Relaxed structures from a DFT study of Y in place of Hf at the 180° domain wall on (010) in polar orthorhombic (Pca21) HfO2

They can include metastable forms and reference structures, such as a clean host or a free molecule. Learned potentials proposed many of the starting structures, and made any amorphous part.

The defect with the wall at one place (Hf71O144Y, charge -1), relaxed in r2SCAN+rVV10:
216
Lattice="5.0761 5.1789 0 -5.0761 5.1789 0 -0.0003 0.0001 44.8924" pbc="T T T"
O -1.327 1.532 0.008
O 1.222 3.752 0.013
O -1.316 4.024 0.009
O 3.76 4.024 0.009
O -3.864 6.244 0.005
O 1.212 6.244 0.005
O -1.327 6.711 0.008
O 1.222 8.931 0.013
Hf 0.022 2.505 1.203
Hf -2.518 5.266 1.203
Hf 2.558 5.266 1.203
Hf 0.023 7.683 1.203
O 1.769 1.874 2.208
O -0.768 5.892 2.207
O 4.308 5.892 2.207
O 1.769 7.053 2.208
O -0.86 3.337 2.806
O -3.397 4.428 2.806
O 1.679 4.428 2.806
O -0.86 8.516 2.806
Hf -2.6 2.739 3.854
Hf 2.476 2.739 3.854
Hf -0.062 5.025 3.853
Hf -0.062 10.204 3.853
O -1.312 1.385 4.807
O -3.85 6.377 4.807
O 1.226 6.378 4.807
O -1.312 6.564 4.807
O 1.223 3.8 5.202
O -1.315 3.962 5.202
O 3.762 3.962 5.202
O 1.223 8.979 5.202
Hf -0.044 2.421 6.167
Hf -2.582 5.34 6.168
Hf 2.494 5.34 6.168
Hf -0.044 7.6 6.167
O 1.804 1.91 7.125
O -0.734 5.849 7.125
O 4.343 5.849 7.125
O 1.804 7.089 7.125
O -0.747 3.265 7.849
O -3.285 4.493 7.849
O 1.792 4.493 7.849
O -0.747 8.444 7.849
Hf -2.592 2.752 8.832
Hf 2.484 2.752 8.833
Hf -0.054 5.005 8.832
Hf -0.055 10.183 8.832
O -1.315 1.359 9.754
O -3.853 6.396 9.754
O 1.223 6.396 9.754
O -1.315 6.538 9.755
O 1.214 3.809 10.18
O -1.324 3.946 10.18
O 3.752 3.945 10.18
O 1.214 8.988 10.18
Hf -0.051 2.411 11.133
Hf -2.589 5.342 11.133
Hf 2.488 5.342 11.133
Hf -0.051 7.59 11.133
O 1.807 1.912 12.077
O -0.732 5.84 12.079
O 4.346 5.839 12.078
O 1.807 7.091 12.078
O -0.743 3.258 12.812
O -3.281 4.493 12.813
O 1.796 4.492 12.813
O -0.741 8.436 12.814
Hf 2.481 2.748 13.8
Hf -2.597 2.75 13.801
Hf -0.058 5 13.8
Hf -0.058 10.18 13.801
O -1.318 1.356 14.708
O -3.853 6.393 14.712
O 1.221 6.392 14.711
O -1.317 6.534 14.714
O 1.207 3.805 15.138
O -1.332 3.943 15.137
O 3.744 3.94 15.136
O 1.207 8.986 15.141
Hf -0.058 2.407 16.1
Hf -2.594 5.338 16.104
Hf 2.483 5.337 16.101
Hf -0.056 7.586 16.101
O 1.791 1.905 17.045
O -0.741 5.841 17.046
O 4.344 5.831 17.027
O 1.798 7.087 17.037
O -0.761 3.265 17.762
O -3.286 4.495 17.779
O 1.78 4.486 17.767
O -0.752 8.439 17.767
Hf -2.606 2.74 18.765
Hf 2.48 2.741 18.767
Hf -0.062 4.991 18.768
Hf -0.064 10.185 18.769
O -1.322 1.357 19.636
O -3.86 6.386 19.721
O 1.215 6.383 19.686
O -1.325 6.53 19.688
O 1.199 3.769 20.085
O -1.333 3.93 20.107
O 3.731 3.958 20.078
O 1.196 8.962 20.099
Hf -0.08 2.403 21.083
Hf -2.594 5.309 21.081
Hf 2.446 5.324 21.07
Hf -0.079 7.593 21.084
O 4.105 5.969 22.024
O -0.835 5.858 22.062
O 1.616 6.968 22.148
O 1.611 1.726 22.207
O -3.147 4.336 22.678
O 1.759 4.408 22.687
O -0.842 8.43 22.667
O -0.687 3.241 22.776
Hf -2.479 2.642 23.733
Hf 0.046 5.097 23.72
Y -4.966 5.176 23.698
Hf 2.565 2.69 23.763
O 1.244 3.73 24.937
O -1.266 4.107 24.946
O 1.256 6.344 24.919
O -1.252 6.589 24.901
O 3.763 4.065 24.952
O 1.321 8.83 24.978
O -1.318 1.455 25.057
O -3.761 6.464 25.104
Hf -0.058 2.708 26.143
Hf -2.607 5.089 26.135
Hf 2.48 5.113 26.115
Hf -0.087 7.876 26.098
O -4.385 4.506 27.147
O -1.815 3.328 27.189
O 0.715 4.5 27.16
O -1.83 8.487 27.171
O 0.719 1.903 27.837
O -1.787 5.934 27.78
O 3.273 5.912 27.805
O 0.753 7.065 27.764
Hf -0.025 0.172 28.783
Hf -0.021 5.355 28.776
Hf -2.564 7.637 28.788
Hf 2.518 7.629 28.782
O 1.246 3.822 29.777
O -1.29 3.993 29.779
O 3.782 3.989 29.781
O 1.244 8.994 29.768
O -1.319 1.395 30.182
O -3.854 6.406 30.187
O 1.216 6.41 30.168
O -1.318 6.576 30.171
Hf -0.033 2.77 31.096
Hf -2.571 5.032 31.096
Hf 2.502 5.035 31.098
Hf -0.035 7.949 31.096
O -1.878 3.287 32.098
O 3.198 3.289 32.097
O -4.414 4.51 32.098
O 0.661 4.512 32.099
O 0.645 1.933 32.824
O -1.889 5.868 32.821
O 3.185 5.866 32.825
O 0.649 7.11 32.82
Hf -0.041 0.184 33.762
Hf -0.04 5.363 33.763
Hf -2.579 7.614 33.762
Hf 2.498 7.614 33.762
O 1.235 3.829 34.729
O -1.303 3.968 34.729
O 3.773 3.968 34.729
O 1.234 9.007 34.729
O -1.319 1.382 35.153
O -3.856 6.414 35.151
O 1.219 6.414 35.151
O -1.319 6.561 35.151
Hf -0.038 2.77 36.066
Hf -2.576 5.025 36.065
Hf 2.5 5.025 36.065
Hf -0.038 7.949 36.066
O -1.881 3.285 37.06
O 3.195 3.286 37.06
O -4.419 4.508 37.06
O 0.657 4.508 37.06
O 0.637 1.927 37.782
O -1.901 5.865 37.782
O 3.175 5.865 37.782
O 0.637 7.106 37.782
Hf -0.055 0.176 38.731
Hf -0.054 5.355 38.731
Hf -2.592 7.615 38.73
Hf 2.484 7.615 38.73
O 1.22 3.813 39.707
O -1.318 3.976 39.708
O 3.758 3.976 39.708
O 1.22 8.992 39.707
O -1.328 1.4 40.101
O -3.866 6.388 40.101
O 1.21 6.388 40.101
O -1.329 6.579 40.101
Hf -0.036 2.75 41.046
Hf -2.574 5.036 41.045
Hf 2.502 5.036 41.045
Hf -0.036 7.929 41.046
O -1.767 3.356 42.109
O -4.304 4.43 42.109
O 0.772 4.43 42.109
O -1.767 8.535 42.109
O 0.664 1.88 42.699
O -1.873 5.905 42.697
O 3.203 5.905 42.697
O 0.664 7.059 42.699
Hf 2.409 2.51 43.694
Hf -0.131 5.27 43.693
Hf 4.945 5.27 43.693
Hf 2.409 7.689 43.694

The defect with the wall at one place (Hf71O144Y, charge -1), relaxed in r2SCAN+rVV10:
216
Lattice="5.0761 5.1789 0 -5.0761 5.1789 0 -0.0003 0.0001 44.8924" pbc="T T T"
O -1.323 1.531 0.006
O 1.231 3.75 0.013
O -1.307 4.024 0.012
O 3.769 4.024 0.012
O -3.86 6.243 0.006
O 1.216 6.243 0.006
O -1.323 6.71 0.006
O 1.231 8.929 0.013
Hf 0.026 2.506 1.201
Hf -2.513 5.268 1.201
Hf 2.563 5.268 1.201
Hf 0.026 7.685 1.201
O 1.773 1.877 2.207
O -0.765 5.896 2.207
O 4.311 5.896 2.207
O 1.773 7.056 2.207
O -0.855 3.34 2.807
O -3.393 4.433 2.807
O 1.683 4.433 2.807
O -0.855 8.518 2.807
Hf -2.599 2.744 3.852
Hf 2.477 2.744 3.852
Hf -0.061 5.029 3.851
Hf -0.061 10.208 3.851
O -1.313 1.389 4.807
O -3.851 6.383 4.807
O 1.225 6.383 4.807
O -1.313 6.568 4.807
O 1.223 3.805 5.203
O -1.314 3.968 5.203
O 3.762 3.968 5.203
O 1.223 8.983 5.203
Hf -0.046 2.427 6.166
Hf -2.584 5.345 6.166
Hf 2.492 5.345 6.166
Hf -0.046 7.606 6.166
O 1.801 1.916 7.126
O -0.738 5.856 7.126
O 4.339 5.856 7.126
O 1.801 7.094 7.126
O -0.751 3.271 7.85
O -3.289 4.5 7.85
O 1.787 4.501 7.85
O -0.751 8.45 7.85
Hf -2.598 2.76 8.831
Hf 2.478 2.759 8.831
Hf -0.06 5.012 8.831
Hf -0.06 10.19 8.831
O -1.323 1.367 9.755
O -3.861 6.404 9.755
O 1.215 6.404 9.755
O -1.323 6.545 9.755
O 1.207 3.817 10.181
O -1.331 3.954 10.181
O 3.745 3.953 10.181
O 1.207 8.996 10.181
Hf -0.059 2.42 11.133
Hf -2.597 5.351 11.133
Hf 2.479 5.351 11.133
Hf -0.059 7.599 11.133
O 1.798 1.921 12.078
O -0.741 5.849 12.079
O 4.337 5.849 12.078
O 1.798 7.1 12.079
O -0.754 3.266 12.814
O -3.292 4.504 12.815
O 1.785 4.503 12.815
O -0.752 8.445 12.816
Hf -2.61 2.761 13.8
Hf 2.467 2.76 13.8
Hf -0.071 5.009 13.8
Hf -0.071 10.189 13.801
O -1.333 1.365 14.708
O -3.869 6.406 14.71
O 1.206 6.405 14.711
O -1.333 6.542 14.714
O 1.193 3.819 15.14
O 3.73 3.949 15.14
O -1.346 3.953 15.14
O 1.192 8.999 15.143
Hf -0.072 2.418 16.1
Hf -2.61 5.352 16.102
Hf 2.469 5.351 16.099
Hf -0.072 7.597 16.099
O 1.788 1.926 17.033
O -0.751 5.849 17.042
O 4.337 5.838 17.022
O 1.79 7.104 17.031
O -0.774 3.273 17.768
O -3.306 4.512 17.783
O 1.766 4.504 17.774
O -0.764 8.444 17.775
Hf -2.637 2.764 18.765
Hf 2.451 2.761 18.767
Hf -0.087 5.002 18.77
Hf -0.095 10.192 18.771
O 3.712 6.537 19.608
O 1.184 1.238 19.679
O 1.182 6.415 19.666
O -1.356 6.532 19.676
O 1.178 3.815 20.103
O -1.361 3.928 20.11
O 3.705 3.942 20.09
O 1.173 9.009 20.124
Hf -0.095 2.402 21.055
Hf -2.608 5.348 21.066
Hf 2.44 5.358 21.059
Hf -0.091 7.592 21.069
O 4.236 5.873 21.9
O -0.729 5.803 21.979
O 1.746 7.089 22.035
O 1.722 1.862 22.064
O -0.825 8.37 22.722
O -0.692 3.21 22.8
O -3.125 4.467 22.76
O 1.794 4.495 22.762
Hf -2.578 2.744 23.744
Hf -0.061 5.006 23.723
Y -0.034 10.23 23.704
Hf 2.474 2.756 23.753
O 1.213 6.389 24.701
O -1.301 6.525 24.683
O -1.353 1.423 24.799
O -3.799 6.465 24.803
O 1.197 3.824 25.1
O -1.302 3.99 25.102
O 1.27 8.934 25.142
O 3.708 3.905 25.168
Hf 2.474 5.333 26.044
Hf -0.068 7.615 26.034
Hf -0.054 2.449 26.068
Hf -2.592 5.326 26.053
O 1.586 1.763 27.237
O -0.927 5.981 27.16
O 4.143 5.974 27.187
O 1.598 6.949 27.184
O -0.76 3.347 27.705
O -3.276 4.423 27.708
O 1.783 4.416 27.69
O -0.723 8.505 27.719
Hf -2.465 2.659 28.681
Hf -4.977 5.112 28.677
Hf 0.085 5.109 28.676
Hf -2.444 7.853 28.684
O 1.308 3.653 29.918
O -1.228 4.13 29.922
O 3.849 4.138 29.922
O 1.309 8.825 29.927
O -1.322 1.455 29.964
O -3.861 6.326 29.984
O 1.221 6.328 29.953
O -1.316 6.625 29.956
Hf -0.061 2.684 31.091
Hf -2.599 5.09 31.096
Hf 2.476 5.098 31.093
Hf -0.066 7.865 31.094
O -1.812 3.308 32.132
O -4.351 4.465 32.135
O 0.725 4.47 32.128
O -1.818 8.487 32.126
O -1.769 5.918 32.745
O 3.306 5.914 32.747
O 0.77 7.039 32.742
O 0.764 1.865 32.751
Hf -0.007 0.157 33.748
Hf -0.007 5.334 33.745
Hf -2.547 7.623 33.746
Hf 2.531 7.622 33.746
O 1.255 3.799 34.737
O -1.283 3.98 34.737
O 3.793 3.979 34.736
O 1.256 8.977 34.738
O -1.304 1.386 35.132
O -3.84 6.393 35.133
O 1.234 6.392 35.129
O -1.303 6.564 35.13
Hf -0.022 2.756 36.064
Hf -2.559 5.022 36.064
Hf 2.516 5.023 36.063
Hf -0.022 7.934 36.063
O -1.855 3.283 37.064
O -4.394 4.495 37.064
O 0.683 4.496 37.064
O -1.856 8.462 37.063
O 0.665 1.914 37.775
O -1.873 5.864 37.774
O 3.203 5.864 37.774
O 0.666 7.093 37.774
Hf -0.036 0.167 38.726
Hf -0.036 5.346 38.726
Hf -2.574 7.611 38.726
Hf 2.502 7.61 38.726
O 1.236 3.805 39.709
O -1.302 3.973 39.709
O 3.774 3.973 39.709
O 1.236 8.983 39.709
O -1.314 1.397 40.098
O -3.852 6.381 40.098
O 1.224 6.381 40.098
O -1.314 6.576 40.098
Hf -0.022 2.745 41.043
Hf -2.56 5.032 41.043
Hf 2.516 5.032 41.043
Hf -0.022 7.924 41.043
O -1.748 3.355 42.113
O -4.286 4.422 42.113
O 0.79 4.422 42.113
O -1.748 8.534 42.113
O 0.676 1.873 42.695
O -1.861 5.904 42.695
O 3.215 5.904 42.695
O 0.676 7.052 42.695
Hf 2.416 2.51 43.69
Hf -0.123 5.266 43.69
Hf 4.953 5.266 43.69
Hf 2.416 7.689 43.69
